Relaxed structures from a DFT study of WF6 adsorbed on hydroxylated β-Ga2O3(010), with 5.8 terminal OH and 5.8 bridging OH per nm²

They can include metastable forms and reference structures, such as a clean host or a free molecule. Learned potentials proposed many of the starting structures, and made any amorphous part.

A slab (F6Ga48H32O88W), relaxed in r2SCAN+rVV10 with the first 64 atoms held:
175
Lattice="11.595 0 0 -2.9132 11.8541 0 0 0 33" pbc="T T F"
H 0.086 2.013 5
H 5.877 2.017 5.003
H 3.481 5.823 5.08
H 9.279 5.826 5.08
H 0.776 6.104 5.14
H 6.575 6.106 5.142
H 3.143 9.469 5.338
H 8.938 9.467 5.337
O 2.661 6.245 5.365
O 8.458 6.245 5.366
O -0.102 5.953 5.536
O 5.697 5.956 5.538
O 2.764 10.25 5.752
O 8.56 10.249 5.751
O -0.211 1.915 5.909
O 5.583 1.913 5.912
H -0.789 7.461 6.334
H 5.008 7.463 6.335
H 4.661 0.448 6.402
H 10.461 0.448 6.402
H -1.98 11.414 6.382
H 3.818 11.414 6.382
H 4.384 3.201 6.571
H 10.173 3.206 6.567
Ga 0.117 4.928 7.009
Ga 5.914 4.929 7.009
Ga 2.827 6.977 6.999
Ga 8.624 6.977 7
O 1.466 0.061 7.066
O 7.263 0.061 7.067
O -1.32 7.886 7.054
O 4.476 7.888 7.054
O 1.3 11.826 7.138
O 7.098 11.827 7.137
O 1.547 3.789 7.156
O 7.344 3.789 7.156
O 4.306 3.982 7.152
O 10.102 3.982 7.155
O 1.374 8.075 7.207
O 7.172 8.075 7.207
Ga 1.709 9.922 7.244
Ga 7.506 9.922 7.244
Ga 1.116 1.959 7.26
Ga 6.912 1.959 7.261
Ga 2.921 4.041 8.534
Ga 8.717 4.042 8.535
Ga 4.236 1.048 8.644
Ga 10.034 1.049 8.644
O 2.686 2.036 8.598
O 8.483 2.036 8.598
O 0.06 5.902 8.586
O 5.857 5.903 8.587
O 2.857 5.961 8.554
O 8.654 5.961 8.554
Ga -0.029 7.827 8.558
Ga 5.768 7.827 8.558
O 0.17 9.835 8.603
O 5.967 9.835 8.604
Ga -1.381 10.825 8.586
Ga 4.416 10.825 8.587
O 2.834 9.941 8.747
O 8.632 9.941 8.747
O 0.025 1.931 8.768
O 5.823 1.93 8.769
O -1.288 7.872 10.045
O 1.545 3.852 10.125
O 7.331 3.854 10.138
O 4.144 3.992 10.055
O 9.941 3.973 10.051
Ga -0.038 4.825 10.058
Ga 5.755 4.854 10.084
Ga 2.904 6.993 10.085
Ga 8.694 7.005 10.073
O 4.51 7.877 10.056
O 1.333 8.005 10.138
O 7.126 8.013 10.14
O 4.393 11.824 10.149
O 4.28 0.042 10.189
O 10.067 0.051 10.187
Ga 1.338 1.87 10.214
Ga 7.118 1.879 10.223
Ga 1.551 9.985 10.204
Ga 7.341 9.992 10.204
O -1.393 11.813 10.151
O 2.778 2.05 11.64
Ga 8.77 4.048 11.564
Ga 2.97 4.051 11.574
O 0.055 5.877 11.566
O 5.847 5.904 11.598
O 2.843 5.981 11.623
O 8.606 5.959 11.59
Ga -0.108 7.786 11.563
Ga 5.672 7.823 11.592
O 0.092 9.78 11.646
O 5.889 9.812 11.635
Ga 4.349 1.056 11.74
Ga 10.147 1.086 11.718
O 0.171 1.928 11.725
O 5.961 1.922 11.746
O 8.562 2.069 11.665
O 2.713 9.923 11.734
O 8.513 9.947 11.725
Ga -1.469 10.81 11.7
Ga 4.316 10.813 11.687
O 4.276 3.996 13
O 10.065 4.019 13.015
O -1.391 7.798 13.019
O 1.623 3.873 13.14
Ga 0.081 4.857 13.076
Ga 5.855 4.882 13.117
Ga 8.601 6.947 13.14
O 4.446 7.863 13.11
O 7.081 7.981 13.139
O 10.072 0.066 13.244
Ga 1.417 1.886 13.236
O 7.414 3.905 13.195
Ga 2.87 6.972 13.188
O 1.26 7.906 13.179
Ga 1.413 9.934 13.196
Ga 7.269 10.005 13.202
O -1.437 11.817 13.248
O 4.333 11.834 13.248
O 4.265 0.009 13.258
Ga 7.189 1.907 13.267
Ga 8.989 3.989 14.537
Ga -0.31 7.845 14.54
O 5.865 9.795 14.531
O 0.02 1.984 14.616
O 2.785 2.122 14.597
Ga 3.263 3.947 14.557
O 0.158 5.903 14.648
O 5.773 5.986 14.588
Ga 5.698 7.901 14.583
O 0.042 9.683 14.58
O 5.821 1.934 14.658
O 8.569 2.149 14.652
O 2.775 5.825 14.695
O 8.601 5.878 14.675
O 2.724 9.802 14.661
O 8.578 9.871 14.689
Ga 4.337 10.711 14.692
Ga 4.207 0.999 14.834
Ga 10.017 1.032 14.823
Ga -1.395 10.809 14.808
H 1.833 5.882 14.974
H 0.044 2.703 15.267
H 5.739 2.703 15.263
H -0.379 5.412 15.334
H 9.113 6.394 15.372
H 2.194 10.097 15.428
H 5.765 5.602 15.481
H 8.04 10.126 15.465
O 4.487 3.807 15.925
O 10.309 4.072 15.882
O -1.369 7.448 15.998
F 4.444 7.95 16.023
F 6.799 7.918 16.179
O 10.344 0.03 16.286
O 1.631 11.813 16.291
O -1.137 11.576 16.406
H -1.77 8.174 16.487
O 4.228 11.437 16.451
H 4.483 4.474 16.622
H 0.97 0.141 16.732
H 3.269 11.64 16.663
H 10.005 4.218 16.783
H 0.797 11.654 16.768
H 6.697 11.726 16.886
H 4.621 10.731 17.08
F 5.581 6.011 17.321
O 5.425 9.611 17.743
W 5.53 7.885 17.897
F 3.72 7.513 18.214
F 7.312 7.672 18.433
F 5.424 7.795 19.749

A slab (F6Ga48H32O88W), relaxed in r2SCAN+rVV10 with the first 64 atoms held:
175
Lattice="11.595 0 0 -2.9132 11.8541 0 0 0 33" pbc="T T F"
H 0.086 2.013 5
H 5.877 2.017 5.003
H 3.481 5.823 5.08
H 9.279 5.826 5.08
H 0.776 6.104 5.14
H 6.575 6.106 5.142
H 3.143 9.469 5.338
H 8.938 9.467 5.337
O 2.661 6.245 5.365
O 8.458 6.245 5.366
O -0.102 5.953 5.536
O 5.697 5.956 5.538
O 2.764 10.25 5.752
O 8.56 10.249 5.751
O -0.211 1.915 5.909
O 5.583 1.913 5.912
H -0.789 7.461 6.334
H 5.008 7.463 6.335
H 4.661 0.448 6.402
H 10.461 0.448 6.402
H -1.98 11.414 6.382
H 3.818 11.414 6.382
H 4.384 3.201 6.571
H 10.173 3.206 6.567
Ga 0.117 4.928 7.009
Ga 5.914 4.929 7.009
Ga 2.827 6.977 6.999
Ga 8.624 6.977 7
O 1.466 0.061 7.066
O 7.263 0.061 7.067
O -1.32 7.886 7.054
O 4.476 7.888 7.054
O 1.3 11.826 7.138
O 7.098 11.827 7.137
O 1.547 3.789 7.156
O 7.344 3.789 7.156
O 4.306 3.982 7.152
O 10.102 3.982 7.155
O 1.374 8.075 7.207
O 7.172 8.075 7.207
Ga 1.709 9.922 7.244
Ga 7.506 9.922 7.244
Ga 1.116 1.959 7.26
Ga 6.912 1.959 7.261
Ga 2.921 4.041 8.534
Ga 8.717 4.042 8.535
Ga 4.236 1.048 8.644
Ga 10.034 1.049 8.644
O 2.686 2.036 8.598
O 8.483 2.036 8.598
O 0.06 5.902 8.586
O 5.857 5.903 8.587
O 2.857 5.961 8.554
O 8.654 5.961 8.554
Ga -0.029 7.827 8.558
Ga 5.768 7.827 8.558
O 0.17 9.835 8.603
O 5.967 9.835 8.604
Ga -1.381 10.825 8.586
Ga 4.416 10.825 8.587
O 2.834 9.941 8.747
O 8.632 9.941 8.747
O 0.025 1.931 8.768
O 5.823 1.93 8.769
O -1.29 7.88 10.044
O 4.509 7.875 10.044
O 1.542 3.846 10.14
O 7.337 3.853 10.132
O 4.147 3.977 10.055
O 9.945 3.986 10.05
Ga -0.033 4.841 10.072
Ga 5.758 4.843 10.079
Ga 2.9 6.999 10.076
Ga 8.698 7.002 10.074
O 1.329 8.01 10.14
O 7.128 8.011 10.137
O 4.395 11.822 10.146
O 4.275 0.047 10.186
O 10.069 0.046 10.186
Ga 1.327 1.873 10.221
Ga 7.13 1.877 10.217
Ga 1.542 9.988 10.204
Ga 7.347 9.989 10.206
O -1.4 11.816 10.155
O 8.572 2.067 11.649
Ga 2.991 4.044 11.584
Ga 8.774 4.06 11.564
O 0.055 5.897 11.577
O 5.838 5.885 11.593
O 2.819 5.963 11.598
O 8.615 5.978 11.603
Ga -0.126 7.814 11.574
Ga 5.681 7.799 11.571
O 0.089 9.807 11.646
O 5.891 9.799 11.641
Ga 4.35 1.064 11.724
Ga 10.148 1.067 11.726
O 0.177 1.908 11.746
O 5.961 1.931 11.748
O 2.774 2.05 11.663
O 2.704 9.941 11.723
O 8.505 9.943 11.737
Ga -1.48 10.816 11.709
Ga 4.318 10.801 11.682
O 4.289 3.972 13.03
O 10.074 4.019 13.002
O -1.398 7.857 13.037
O 4.395 7.858 13.011
Ga 0.084 4.875 13.093
Ga 5.856 4.894 13.137
Ga 2.805 6.982 13.132
Ga 8.602 6.989 13.146
Ga 7.204 1.904 13.235
O 1.643 3.891 13.181
O 7.421 3.92 13.168
O 7.028 7.942 13.153
O 1.24 7.959 13.163
Ga 1.452 9.963 13.216
Ga 7.218 9.952 13.204
O 4.391 11.824 13.214
O 4.276 0.032 13.252
O 10.075 0.03 13.254
Ga 1.431 1.893 13.261
O -1.44 11.814 13.283
Ga 8.98 4.018 14.514
Ga -0.273 7.849 14.55
O 0.017 2.016 14.603
O 2.823 2.134 14.644
O 8.571 2.179 14.594
Ga 3.203 4.001 14.565
O 0.099 5.941 14.601
O 2.835 5.906 14.636
Ga 5.461 7.854 14.557
O 0.07 9.724 14.593
O 5.878 9.699 14.626
O 2.834 9.842 14.604
O 8.571 9.795 14.645
O 8.64 5.916 14.683
O 5.866 5.956 14.654
Ga 4.262 1.023 14.803
Ga 10.008 1.077 14.774
O 5.91 1.891 14.779
Ga -1.415 10.734 14.78
Ga 4.42 10.809 14.756
H -0.023 2.768 15.222
H -0.357 5.477 15.341
H 5.387 5.482 15.386
H 3.31 6.389 15.37
H 9.133 6.394 15.399
H 6.484 1.471 15.47
H 2.432 9.64 15.48
H 8.049 9.875 15.457
O 10.287 4.038 15.871
O 4.279 4.289 16.025
O -1.354 7.6 16.012
O 4.378 7.554 16.013
O 7.433 0.091 16.162
O 10.242 0.152 16.313
O -1.799 11.724 16.314
O 1.317 11.832 16.321
H -2.795 11.838 16.51
H 4.519 3.542 16.578
H 4.036 8.27 16.557
H 6.473 11.839 16.736
H 9.992 4.017 16.785
H -1.145 8.16 16.769
F 2.034 9.375 17.012
H 4.084 11.598 16.964
H -1.257 11.72 17.16
F -0.181 9.822 17.401
W 1.289 10.966 17.929
F 3.205 10.942 18.174
F 2.512 0.023 18.359
F 4.635 0.689 18.846
F 1.191 10.041 19.535

A slab (F6Ga48H32O88W), relaxed in r2SCAN+rVV10 with the first 64 atoms held:
175
Lattice="11.595 0 0 -2.9132 11.8541 0 0 0 33" pbc="T T F"
H 0.086 2.013 5
H 5.877 2.017 5.003
H 3.481 5.823 5.08
H 9.279 5.826 5.08
H 0.776 6.104 5.14
H 6.575 6.106 5.142
H 3.143 9.469 5.338
H 8.938 9.467 5.337
O 2.661 6.245 5.365
O 8.458 6.245 5.366
O -0.102 5.953 5.536
O 5.697 5.956 5.538
O 2.764 10.25 5.752
O 8.56 10.249 5.751
O -0.211 1.915 5.909
O 5.583 1.913 5.912
H -0.789 7.461 6.334
H 5.008 7.463 6.335
H 4.661 0.448 6.402
H 10.461 0.448 6.402
H -1.98 11.414 6.382
H 3.818 11.414 6.382
H 4.384 3.201 6.571
H 10.173 3.206 6.567
Ga 0.117 4.928 7.009
Ga 5.914 4.929 7.009
Ga 2.827 6.977 6.999
Ga 8.624 6.977 7
O 1.466 0.061 7.066
O 7.263 0.061 7.067
O -1.32 7.886 7.054
O 4.476 7.888 7.054
O 1.3 11.826 7.138
O 7.098 11.827 7.137
O 1.547 3.789 7.156
O 7.344 3.789 7.156
O 4.306 3.982 7.152
O 10.102 3.982 7.155
O 1.374 8.075 7.207
O 7.172 8.075 7.207
Ga 1.709 9.922 7.244
Ga 7.506 9.922 7.244
Ga 1.116 1.959 7.26
Ga 6.912 1.959 7.261
Ga 2.921 4.041 8.534
Ga 8.717 4.042 8.535
Ga 4.236 1.048 8.644
Ga 10.034 1.049 8.644
O 2.686 2.036 8.598
O 8.483 2.036 8.598
O 0.06 5.902 8.586
O 5.857 5.903 8.587
O 2.857 5.961 8.554
O 8.654 5.961 8.554
Ga -0.029 7.827 8.558
Ga 5.768 7.827 8.558
O 0.17 9.835 8.603
O 5.967 9.835 8.604
Ga -1.381 10.825 8.586
Ga 4.416 10.825 8.587
O 2.834 9.941 8.747
O 8.632 9.941 8.747
O 0.025 1.931 8.768
O 5.823 1.93 8.769
O -1.287 7.88 10.042
O 4.506 7.883 10.041
O 1.535 3.85 10.136
O 7.34 3.853 10.13
O 4.145 3.98 10.054
O 9.948 3.987 10.058
Ga 5.761 4.835 10.071
Ga -0.038 4.852 10.086
Ga 2.903 7.005 10.068
Ga 8.695 7.011 10.057
O 1.331 8.009 10.139
O 7.126 8.014 10.13
O 4.27 0.049 10.189
O 10.078 0.05 10.191
Ga 1.317 1.875 10.223
Ga 7.131 1.873 10.217
Ga 1.547 9.994 10.213
Ga 7.345 9.994 10.209
O -1.404 11.819 10.156
O 4.394 11.814 10.152
O 8.574 2.062 11.638
Ga 8.78 4.05 11.576
Ga 2.97 4.05 11.568
O 0.039 5.894 11.611
O 5.842 5.897 11.575
O 2.807 5.962 11.582
O 8.617 5.974 11.571
Ga -0.111 7.815 11.556
Ga 5.678 7.814 11.563
O 0.101 9.797 11.646
O 5.89 9.799 11.637
Ga 4.351 1.072 11.728
Ga 10.142 1.06 11.744
O 5.967 1.924 11.736
O 2.768 2.067 11.666
O 2.707 9.935 11.744
O 8.512 9.922 11.733
Ga -1.474 10.801 11.701
Ga 4.321 10.803 11.699
O 0.159 1.938 11.754
O 4.266 4.031 13.02
O 4.382 7.827 13.014
O -1.391 7.872 13.03
O 10.015 4.052 13.068
Ga 0.034 4.864 13.138
Ga 5.86 4.898 13.102
Ga 2.804 6.936 13.134
Ga 8.605 7.011 13.081
O 7.029 7.951 13.137
Ga 1.417 1.896 13.245
Ga 7.218 1.867 13.239
O 1.618 3.925 13.182
O 7.391 3.888 13.155
O 1.265 7.945 13.169
Ga 1.471 9.989 13.24
Ga 7.237 9.96 13.221
O -1.419 11.82 13.248
O 4.365 11.81 13.241
O 10.094 0.024 13.261
O 4.271 0.056 13.256
O 8.632 2.108 14.537
Ga 3.195 4.005 14.547
Ga -0.228 7.862 14.482
Ga 5.473 7.866 14.533
Ga 8.834 3.981 14.558
O 5.965 5.968 14.641
O 8.703 5.975 14.61
O 0.055 9.699 14.572
O 5.836 9.693 14.576
O 5.852 1.947 14.658
O 0.052 1.992 14.654
O 2.768 2.168 14.65
O 2.82 5.898 14.687
O 0.033 5.98 14.66
O 8.555 9.822 14.696
Ga 4.22 1.05 14.831
O 2.748 9.94 14.761
Ga -1.419 10.782 14.777
Ga 4.412 10.83 14.816
Ga 10.039 1.015 14.852
H 7.924 6.11 15.171
H 5.898 2.688 15.287
H -0.453 5.52 15.371
H 5.497 5.46 15.358
H 3.354 6.409 15.37
H 8.033 10.234 15.429
H 0.475 2.165 15.504
H 2.214 10.38 15.473
O 4.535 4.075 15.856
F 10.227 4.103 15.886
O 4.409 7.509 16.003
F 7.844 4.164 16.198
O 7.466 11.775 16.247
O -0.981 7.852 16.295
O 1.478 11.825 16.262
O 4.711 11.584 16.41
H 4.056 8.274 16.467
O -1.285 11.41 16.458
H 6.957 0.363 16.692
H -1.543 7.117 16.739
H 0.608 11.68 16.671
H 6.63 11.683 16.738
H 4.294 4.114 16.786
H -1.073 8.689 16.769
H -2.153 11.691 16.788
O 9.323 5.986 17.429
F 9.184 2.446 17.506
W 9.232 4.31 17.883
F -0.514 4.043 18.103
F 7.485 4.201 18.53
F 9.457 4.481 19.712

A slab (F6Ga48H32O88W), relaxed in r2SCAN+rVV10 with the first 64 atoms held:
175
Lattice="11.595 0 0 -2.9132 11.8541 0 0 0 33" pbc="T T F"
H 0.086 2.013 5
H 5.877 2.017 5.003
H 3.481 5.823 5.08
H 9.279 5.826 5.08
H 0.776 6.104 5.14
H 6.575 6.106 5.142
H 3.143 9.469 5.338
H 8.938 9.467 5.337
O 2.661 6.245 5.365
O 8.458 6.245 5.366
O -0.102 5.953 5.536
O 5.697 5.956 5.538
O 2.764 10.25 5.752
O 8.56 10.249 5.751
O -0.211 1.915 5.909
O 5.583 1.913 5.912
H -0.789 7.461 6.334
H 5.008 7.463 6.335
H 4.661 0.448 6.402
H 10.461 0.448 6.402
H -1.98 11.414 6.382
H 3.818 11.414 6.382
H 4.384 3.201 6.571
H 10.173 3.206 6.567
Ga 0.117 4.928 7.009
Ga 5.914 4.929 7.009
Ga 2.827 6.977 6.999
Ga 8.624 6.977 7
O 1.466 0.061 7.066
O 7.263 0.061 7.067
O -1.32 7.886 7.054
O 4.476 7.888 7.054
O 1.3 11.826 7.138
O 7.098 11.827 7.137
O 1.547 3.789 7.156
O 7.344 3.789 7.156
O 4.306 3.982 7.152
O 10.102 3.982 7.155
O 1.374 8.075 7.207
O 7.172 8.075 7.207
Ga 1.709 9.922 7.244
Ga 7.506 9.922 7.244
Ga 1.116 1.959 7.26
Ga 6.912 1.959 7.261
Ga 2.921 4.041 8.534
Ga 8.717 4.042 8.535
Ga 4.236 1.048 8.644
Ga 10.034 1.049 8.644
O 2.686 2.036 8.598
O 8.483 2.036 8.598
O 0.06 5.902 8.586
O 5.857 5.903 8.587
O 2.857 5.961 8.554
O 8.654 5.961 8.554
Ga -0.029 7.827 8.558
Ga 5.768 7.827 8.558
O 0.17 9.835 8.603
O 5.967 9.835 8.604
Ga -1.381 10.825 8.586
Ga 4.416 10.825 8.587
O 2.834 9.941 8.747
O 8.632 9.941 8.747
O 0.025 1.931 8.768
O 5.823 1.93 8.769
O 9.94 3.972 10.046
O 7.33 3.841 10.13
O 1.542 3.856 10.125
O 4.146 3.982 10.055
Ga -0.043 4.837 10.07
Ga 5.756 4.842 10.078
Ga 2.897 7.022 10.058
Ga 8.713 7.001 10.076
O -1.282 7.892 10.061
O 4.519 7.882 10.052
O 1.328 8.023 10.125
O 7.139 8.014 10.142
O -1.415 11.819 10.149
O 4.404 11.812 10.148
O 10.083 0.042 10.192
O 4.259 0.058 10.204
Ga 1.334 1.879 10.217
Ga 7.119 1.863 10.217
Ga 1.529 10 10.201
Ga 7.346 9.987 10.182
O 8.557 2.021 11.644
Ga 8.756 4.034 11.554
Ga 2.968 4.076 11.568
O 0.04 5.897 11.568
O 5.893 5.891 11.585
O 2.852 5.999 11.578
O 8.661 5.969 11.599
Ga -0.098 7.819 11.604
Ga 5.695 7.786 11.575
O 0.091 9.822 11.639
O 5.875 9.803 11.616
Ga 10.153 1.078 11.729
O 0.164 1.939 11.731
O 5.952 1.858 11.736
O 2.77 2.068 11.663
O 8.505 9.934 11.749
O 2.695 9.962 11.725
Ga -1.479 10.813 11.697
Ga 4.299 10.824 11.698
Ga 4.317 1.04 11.788
O 10.071 3.941 12.983
O 4.249 4.11 13.013
O 1.591 3.919 13.127
O 7.412 3.86 13.104
Ga 0.035 4.891 13.087
Ga 5.888 4.89 13.124
Ga 2.898 7.013 13.115
Ga 8.708 6.99 13.132
O -1.297 7.84 13.129
O 4.52 7.841 13.097
O 1.304 7.941 13.087
Ga 7.147 9.981 13.097
O 1.418 0.002 13.226
Ga 7.15 1.839 13.242
Ga 1.409 1.946 13.237
O 7.141 7.972 13.164
Ga 1.459 9.977 13.221
O 10.124 0.027 13.271
O 4.357 11.749 13.3
O 4.241 0.054 13.364
O 5.722 2.091 14.532
Ga 8.952 3.909 14.464
Ga 3.194 4.07 14.54
O 0.082 9.705 14.523
O 8.511 2.094 14.591
O 2.785 2.255 14.594
O 8.624 5.782 14.557
O -0.055 5.866 14.645
O 2.777 5.939 14.623
Ga -0.023 7.819 14.643
Ga 5.705 7.84 14.633
O 2.797 9.761 14.618
O 6.028 9.766 14.577
O 0.044 1.9 14.721
O 5.906 5.906 14.679
Ga 9.985 1.011 14.828
Ga 4.419 10.589 14.773
Ga -1.186 10.926 14.768
Ga 4.146 1.042 14.977
H -0.101 2.723 15.233
H 5.993 2.54 15.342
H -0.556 5.39 15.346
H 5.322 5.445 15.344
H 2.302 6.456 15.342
H 2.518 9.085 15.286
O 8.838 10.046 15.324
H 8.341 6.227 15.368
O 10.21 3.938 15.872
O 1.423 7.746 15.877
F -1.599 7.793 15.912
F 7.638 7.812 15.891
O 2.434 0.172 16.034
O 4.382 4.15 15.983
H 1.91 0.981 16.113
O 4.61 8.009 16.089
O 4.359 11.439 16.419
O 9.649 0.488 16.524
O 5.011 0.552 16.538
H 8.15 0.044 16.635
H 6.355 0.087 16.561
H 9.899 3.67 16.741
H 4.018 4.568 16.769
H 1.181 7.93 16.788
H 5.115 8.368 16.827
W 8.74 9.129 16.901
H 7.377 11.791 16.992
H 4.409 0.046 17.093
F 6.955 9.381 17.437
F -1.088 9.472 17.433
F 8.686 10.783 17.832
F 8.814 7.772 18.184

A slab (F6Ga48H32O88W), relaxed in r2SCAN+rVV10 with the first 64 atoms held:
175
Lattice="11.595 0 0 -2.9132 11.8541 0 0 0 33" pbc="T T F"
H 0.086 2.013 5
H 5.877 2.017 5.003
H 3.481 5.823 5.08
H 9.279 5.826 5.08
H 0.776 6.104 5.14
H 6.575 6.106 5.142
H 3.143 9.469 5.338
H 8.938 9.467 5.337
O 2.661 6.245 5.365
O 8.458 6.245 5.366
O -0.102 5.953 5.536
O 5.697 5.956 5.538
O 2.764 10.25 5.752
O 8.56 10.249 5.751
O -0.211 1.915 5.909
O 5.583 1.913 5.912
H -0.789 7.461 6.334
H 5.008 7.463 6.335
H 4.661 0.448 6.402
H 10.461 0.448 6.402
H -1.98 11.414 6.382
H 3.818 11.414 6.382
H 4.384 3.201 6.571
H 10.173 3.206 6.567
Ga 0.117 4.928 7.009
Ga 5.914 4.929 7.009
Ga 2.827 6.977 6.999
Ga 8.624 6.977 7
O 1.466 0.061 7.066
O 7.263 0.061 7.067
O -1.32 7.886 7.054
O 4.476 7.888 7.054
O 1.3 11.826 7.138
O 7.098 11.827 7.137
O 1.547 3.789 7.156
O 7.344 3.789 7.156
O 4.306 3.982 7.152
O 10.102 3.982 7.155
O 1.374 8.075 7.207
O 7.172 8.075 7.207
Ga 1.709 9.922 7.244
Ga 7.506 9.922 7.244
Ga 1.116 1.959 7.26
Ga 6.912 1.959 7.261
Ga 2.921 4.041 8.534
Ga 8.717 4.042 8.535
Ga 4.236 1.048 8.644
Ga 10.034 1.049 8.644
O 2.686 2.036 8.598
O 8.483 2.036 8.598
O 0.06 5.902 8.586
O 5.857 5.903 8.587
O 2.857 5.961 8.554
O 8.654 5.961 8.554
Ga -0.029 7.827 8.558
Ga 5.768 7.827 8.558
O 0.17 9.835 8.603
O 5.967 9.835 8.604
Ga -1.381 10.825 8.586
Ga 4.416 10.825 8.587
O 2.834 9.941 8.747
O 8.632 9.941 8.747
O 0.025 1.931 8.768
O 5.823 1.93 8.769
O -1.29 7.886 10.04
O 4.511 7.876 10.044
O 1.544 3.848 10.133
O 7.336 3.853 10.131
O 4.15 3.983 10.063
O 9.944 3.984 10.052
Ga -0.033 4.835 10.069
Ga 5.759 4.849 10.082
Ga 2.901 7.002 10.067
Ga 8.701 7.01 10.063
O 1.332 8.011 10.132
O 7.129 8.011 10.141
O 4.281 0.046 10.187
O 10.069 0.05 10.19
Ga 1.331 1.873 10.218
Ga 7.121 1.875 10.218
Ga 1.549 9.99 10.211
Ga 7.345 9.994 10.216
O -1.401 11.815 10.154
O 4.391 11.82 10.153
O 2.78 2.059 11.645
Ga 2.991 4.044 11.588
Ga 8.767 4.057 11.562
O 0.043 5.899 11.571
O 5.831 5.887 11.603
O 2.816 5.962 11.584
O 8.601 5.972 11.583
Ga -0.115 7.815 11.562
Ga 5.684 7.812 11.569
O 0.095 9.8 11.64
O 5.895 9.8 11.645
Ga 4.351 1.056 11.734
Ga 10.15 1.07 11.731
O 0.175 1.92 11.744
O 5.953 1.951 11.747
O 8.569 2.069 11.654
O 2.713 9.923 11.739
O 8.502 9.939 11.748
Ga -1.478 10.801 11.702
Ga 4.321 10.8 11.696
O 10.06 4.036 13.01
O -1.41 7.843 13.013
O 4.403 7.85 13.017
O 4.234 4.022 13.102
Ga 0.064 4.894 13.096
Ga 5.828 4.865 13.133
Ga 2.803 6.986 13.107
Ga 8.596 6.982 13.111
O 1.239 7.951 13.14
Ga 1.44 1.865 13.239
Ga 7.215 1.901 13.228
O 1.61 3.905 13.155
O 7.422 3.923 13.175
O 7.048 7.972 13.178
Ga 1.443 9.955 13.228
Ga 7.244 9.981 13.244
O 4.378 11.829 13.227
O 4.301 0.025 13.254
O 10.079 0.052 13.261
O -1.417 11.804 13.251
O 2.848 2.131 14.548
Ga 8.994 3.988 14.528
Ga -0.306 7.844 14.534
Ga 5.483 7.869 14.539
O 0.067 1.962 14.641
O 8.583 2.155 14.613
Ga 3.015 4.021 14.576
O 0.099 5.96 14.611
O 2.904 5.953 14.627
O 0.046 9.68 14.589
O 5.829 9.719 14.597
O 5.898 2.003 14.715
O 5.95 5.929 14.673
O 8.561 5.925 14.694
O 2.752 9.871 14.736
Ga 4.271 1.046 14.819
Ga 10.036 1.057 14.826
O 8.536 9.922 14.756
Ga -1.39 10.805 14.814
Ga 4.38 10.823 14.782
H 6.902 5.901 14.93
H 0.205 2.635 15.327
H 3.392 6.459 15.342
H -0.31 5.458 15.359
H 9.139 6.452 15.357
H 2.204 10.296 15.442
H 6.454 1.721 15.466
H 8.006 10.346 15.474
O 10.255 4.085 15.885
O -1.446 7.503 15.969
O 4.47 7.517 16.038
F 1.661 3.96 16.112
O 10.21 0.004 16.28
O 3.994 4.118 16.281
O 1.573 11.824 16.259
O 4.416 11.806 16.301
H 4.708 4.769 16.357
H -1.827 8.274 16.399
O -1.166 11.525 16.44
H 4.05 8.274 16.455
H 0.698 11.711 16.678
H 6.434 11.746 16.708
H 3.552 11.765 16.74
H 0.987 0.173 16.754
H 9.982 4.145 16.804
F 2.341 5.948 17.527
F 2.83 2.335 17.617
W 2.68 4.158 17.87
F 0.867 4.133 18.298
F 4.303 4.846 18.494
F 2.694 3.726 19.67
